Relaxed crystal structures

K2CuBr2Cl2 (Cmmm), relaxed in r2SCAN+rVV10:
{"group": "Cmmm", "cell": {"a": 9.618, "b": 10.669, "c": 4.099}, "sites": [["K", "4e", 0.25, 0.25, 0], ["Cu", "2c", 0.5, 0, 0.5], ["Br", "4h", 0.2465, 0, 0.5], ["Cl", "4j", 0, 0.2884, 0.5]]}

KNiBr3 (P63/mmc), relaxed in r2SCAN+rVV10:
{"group": "P6_3/mmc", "cell": {"a": 7.176, "c": 6.135}, "sites": [["K", "2d", "1/3", "2/3", 0.75], ["Ni", "2a", 0, 0, 0], ["Br", "6h", 0.1628, 0.3256, 0.25]]}

K2NiBr2Cl2 (I4/mmm), relaxed in r2SCAN+rVV10:
{"group": "I4/mmm", "cell": {"a": 4.796, "c": 15.987}, "sites": [["K", "4e", 0, 0, 0.3643], ["Ni", "2a", 0, 0, 0], ["Cl", "4c", 0, 0.5, 0], ["Br", "4e", 0, 0, 0.1596]]}

K2NiBr4 (I4/mmm), relaxed in r2SCAN+rVV10:
{"group": "I4/mmm", "cell": {"a": 5.057, "c": 16.026}, "sites": [["K", "4e", 0, 0, 0.3604], ["Ni", "2a", 0, 0, 0], ["Br", "4c", 0, 0.5, 0], ["Br", "4e", 0, 0, 0.1587]]}

K2CuBr2Cl2 (I4/mmm), relaxed in r2SCAN+rVV10:
{"group": "I4/mmm", "cell": {"a": 4.828, "c": 15.938}, "sites": [["K", "4e", 0, 0, 0.3659], ["Cu", "2a", 0, 0, 0], ["Cl", "4c", 0, 0.5, 0], ["Br", "4e", 0, 0, 0.1603]]}

KNiBrCl2 (P4/mmm), relaxed in r2SCAN+rVV10:
{"group": "P4/mmm", "cell": {"a": 4.77, "c": 5.073}, "sites": [["K", "1d", 0.5, 0.5, 0.5], ["Ni", "1a", 0, 0, 0], ["Cl", "2f", 0, 0.5, 0], ["Br", "1b", 0, 0, 0.5]]}

K2NiI2Br2 (I4/mmm), relaxed in r2SCAN+rVV10:
{"group": "I4/mmm", "cell": {"a": 5.118, "c": 17.089}, "sites": [["K", "4e", 0, 0, 0.3684], ["Ni", "2a", 0, 0, 0], ["Br", "4c", 0, 0.5, 0], ["I", "4e", 0, 0, 0.1612]]}

K2NiBr3Cl (Immm), relaxed in r2SCAN+rVV10:
{"group": "Immm", "cell": {"a": 4.802, "b": 5.033, "c": 16.083}, "sites": [["K", "4i", 0, 0, 0.361], ["Ni", "2a", 0, 0, 0], ["Cl", "2b", 0.5, 0, 0], ["Br", "2d", 0, 0.5, 0], ["Br", "4i", 0, 0, 0.1588]]}

K3Ni2Br4Cl3 (Immm), relaxed in r2SCAN+rVV10:
{"group": "Immm", "cell": {"a": 4.793, "b": 5.05, "c": 25.548}, "sites": [["K", "2c", 0.5, 0.5, 0], ["K", "4i", 0, 0, 0.321], ["Ni", "4i", 0, 0, 0.0947], ["Cl", "2a", 0, 0, 0], ["Cl", "4j", 0.5, 0, 0.093], ["Br", "4j", 0.5, 0, 0.4086], ["Br", "4i", 0, 0, 0.1935]]}

KCuBrCl2 (I4/mcm), relaxed in r2SCAN+rVV10:
{"group": "I4/mcm", "cell": {"a": 6.928, "c": 9.991}, "sites": [["K", "4a", 0, 0, 0.25], ["Cu", "4d", 0, 0.5, 0], ["Br", "4b", 0, 0.5, 0.25], ["Cl", "8h", 0.2267, 0.7267, 0]]}

KCuBr2Cl (I4/mcm), relaxed in r2SCAN+rVV10:
{"group": "I4/mcm", "cell": {"a": 7.328, "c": 9.377}, "sites": [["K", "4a", 0, 0, 0.25], ["Cu", "4d", 0, 0.5, 0], ["Cl", "4b", 0, 0.5, 0.25], ["Br", "8h", 0.2323, 0.7323, 0]]}

KTiBr3 (P63/mmc), relaxed in r2SCAN+rVV10:
{"group": "P6_3/mmc", "cell": {"a": 7.403, "c": 6.14}, "sites": [["K", "2d", "1/3", "2/3", 0.75], ["Ti", "2a", 0, 0, 0], ["Br", "6h", 0.1697, 0.3394, 0.25]]}
